Relaxed crystal structures

ZnAlPSe (Pmn21), relaxed in r2SCAN+rVV10:
{"group": "Pmn2_1", "cell": {"a": 3.907, "b": 7.854, "c": 5.56}, "sites": [["Zn", "2a", 0, 0.6435, 0.985], ["Al", "2a", 0, 0.1155, -0.0032], ["P", "2a", 0, 0.88, 0.7345], ["Se", "2a", 0, 0.3742, 0.7541]]}

ZnAlON (Pmn21), relaxed in r2SCAN+rVV10:
{"group": "Pmn2_1", "cell": {"a": 3.134, "b": 5.478, "c": 5.086}, "sites": [["Zn", "2a", 0, 0.3989, 0.495], ["Al", "2a", 0, 0.0785, -0.0048], ["O", "2a", 0, 0.3966, 0.8957], ["N", "2a", 0, 0.0629, 0.3629]]}

ZnGaON (Pmn21), relaxed in r2SCAN+rVV10:
{"group": "Pmn2_1", "cell": {"a": 3.189, "b": 5.549, "c": 5.195}, "sites": [["Zn", "2a", 0, 0.4066, 0.495], ["Ga", "2a", 0, 0.0746, -0.0039], ["O", "2a", 0, 0.4044, 0.8847], ["N", "2a", 0, 0.0734, 0.3648]]}

Zn2AlO2N (Cmc21), relaxed in r2SCAN+rVV10:
{"group": "Cmc2_1", "cell": {"a": 3.152, "b": 16.628, "c": 5.109}, "sites": [["Zn", "4a", 0, 0.1192, 0], ["Zn", "4a", 0, 0.4434, 0.0134], ["Al", "4a", 0, 0.7756, -0.0027], ["O", "4a", 0, 0.1191, 0.3982], ["O", "4a", 0, 0.4458, 0.3997], ["N", "4a", 0, 0.7698, 0.3639]]}
